Relaxed surfaces of LiRbNa2Sc4O8 (R3m)

Miller indices refer to the conventional cell with roughly a = 3.2 Å, c = 66.4 Å. A slab's termination, or an adsorbate's site, needn't be the most stable one. Unless it was free, the lattice is the bulk crystal's, which may come from another functional.

A (11-20) slab (11 Li, 22 Na, 88 O, 11 Rb and 44 Sc atoms), relaxed in r2SCAN with the first 48 atoms held:
176
Lattice="5.5013 0 0 1.8338 22.4154 0 0 0 31.781" pbc="T T F"
Li 5.501 0.363 14.302
O 5.501 2.138 14.302
Sc 3.668 3.166 14.302
O 1.834 4.291 14.302
Na 5.501 5.833 14.302
O 3.668 7.514 14.302
Sc 1.834 8.572 14.302
O 5.501 9.694 14.302
Rb 3.668 11.759 14.302
O 5.501 13.957 14.302
Sc 1.834 15.015 14.302
O 3.668 16.139 14.302
Na 5.501 17.682 14.302
O 1.834 19.363 14.302
Sc 3.668 20.422 14.302
O 5.501 21.546 14.302
Li 2.751 0.363 15.891
O 2.751 2.138 15.891
Sc 0.917 3.166 15.891
O 4.584 4.291 15.891
Na 2.751 5.833 15.891
O 0.917 7.514 15.891
Sc 4.584 8.572 15.891
O 2.751 9.694 15.891
Rb 6.418 11.759 15.891
O 2.751 13.957 15.891
Sc 4.584 15.015 15.891
O 6.418 16.139 15.891
Na 2.751 17.682 15.891
O 4.584 19.363 15.891
Sc 6.418 20.422 15.891
O 2.751 21.546 15.891
Li 5.501 0.363 17.479
O 5.501 2.138 17.479
Sc 3.668 3.166 17.479
O 1.834 4.291 17.479
Na 5.501 5.833 17.479
O 3.668 7.514 17.479
Sc 1.834 8.572 17.479
O 5.501 9.694 17.479
Rb 3.668 11.759 17.479
O 5.501 13.957 17.479
Sc 1.834 15.015 17.479
O 3.668 16.139 17.479
Na 5.501 17.682 17.479
O 1.834 19.363 17.479
Sc 3.668 20.422 17.479
O 5.501 21.546 17.479
Rb 4.36 11.667 6.813
O 5.799 9.647 7.836
Li 4.594 0.614 7.897
O 5.145 2.278 7.855
O 5.77 14.036 7.861
Na 5.49 5.879 7.982
O 3.651 7.502 8.012
O 3.629 16.199 8.02
Na 5.447 17.753 7.982
O 1.792 4.384 8.064
Sc 1.951 8.54 8.147
Sc 1.941 15.109 8.145
O 1.885 19.489 8.094
Sc 3.477 3.33 8.171
Sc 3.559 20.564 8.263
O 5.246 21.662 8.255
Rb 1.067 11.809 9.238
Sc 0.77 3.165 9.38
Sc 4.669 8.617 9.374
O 2.853 9.725 9.445
Sc 4.671 15.017 9.355
O 2.638 2.161 9.508
O 4.491 4.38 9.528
O 0.976 7.485 9.512
O 2.832 13.974 9.475
O 6.465 16.218 9.488
Na 2.753 17.752 9.517
Sc 6.352 20.472 9.513
Na 2.723 5.902 9.575
O 4.521 19.361 9.557
Li 2.616 0.367 9.731
O 2.701 21.602 9.713
Rb 3.759 11.798 10.918
O 5.422 2.166 11.079
O 1.787 4.307 11.147
Na 5.491 5.865 11.128
O 3.704 7.543 11.103
O 5.572 9.696 11.077
O 5.563 13.995 11.068
O 3.692 16.152 11.127
Na 5.501 17.686 11.129
Li 5.443 0.369 11.17
Sc 3.592 3.192 11.187
Sc 1.879 8.602 11.174
Sc 1.885 15.037 11.169
O 1.802 19.351 11.182
Sc 3.623 20.404 11.243
O 5.44 21.568 11.235
Rb 6.446 11.791 12.616
O 2.722 2.127 12.703
Sc 0.887 3.173 12.677
O 4.549 4.305 12.706
Na 2.742 5.858 12.725
O 0.947 7.513 12.691
Sc 4.605 8.598 12.669
O 2.776 9.71 12.687
O 2.771 13.951 12.684
Sc 4.605 15.02 12.664
O 6.445 16.148 12.699
Na 2.755 17.679 12.726
O 4.565 19.321 12.746
Sc 6.4 20.408 12.724
Li 2.778 0.332 12.752
O 2.737 21.561 12.756
Li 2.778 0.332 19.029
O 4.565 19.321 19.035
O 2.737 21.561 19.025
O 2.722 2.127 19.078
Sc 0.887 3.173 19.104
O 4.549 4.305 19.075
Na 2.742 5.858 19.056
O 0.947 7.513 19.09
Sc 4.605 8.598 19.112
O 2.776 9.71 19.094
O 2.771 13.951 19.097
Sc 4.605 15.02 19.117
O 6.445 16.148 19.082
Na 2.755 17.679 19.055
Sc 6.4 20.408 19.057
Rb 6.446 11.791 19.165
Sc 3.623 20.404 20.538
O 5.44 21.568 20.546
Li 5.443 0.369 20.611
Sc 3.592 3.192 20.594
O 1.787 4.307 20.634
Sc 1.879 8.602 20.607
Sc 1.885 15.037 20.612
O 1.802 19.351 20.599
O 5.422 2.166 20.702
Na 5.491 5.865 20.653
O 3.704 7.543 20.678
O 5.572 9.696 20.704
O 5.563 13.995 20.713
O 3.692 16.152 20.654
Na 5.501 17.686 20.652
Rb 3.759 11.798 20.863
Li 2.616 0.367 22.05
O 2.701 21.602 22.068
Na 2.723 5.902 22.206
O 4.521 19.361 22.224
O 2.638 2.161 22.273
O 4.491 4.38 22.253
O 0.976 7.485 22.269
O 2.853 9.725 22.336
O 2.832 13.974 22.306
O 6.465 16.218 22.293
Na 2.753 17.752 22.264
Sc 6.352 20.472 22.268
Sc 0.77 3.165 22.401
Sc 4.669 8.617 22.408
Sc 4.671 15.017 22.426
Rb 1.067 11.809 22.543
Sc 3.559 20.564 23.518
O 5.246 21.662 23.526
Sc 3.477 3.33 23.61
Sc 1.951 8.54 23.634
Sc 1.941 15.109 23.636
O 1.792 4.384 23.717
O 1.885 19.489 23.687
Na 5.49 5.879 23.799
O 3.651 7.502 23.769
O 3.629 16.199 23.761
Na 5.447 17.753 23.799
Li 4.594 0.614 23.884
O 5.145 2.278 23.926
O 5.799 9.647 23.945
O 5.77 14.036 23.92
Rb 4.36 11.667 24.968
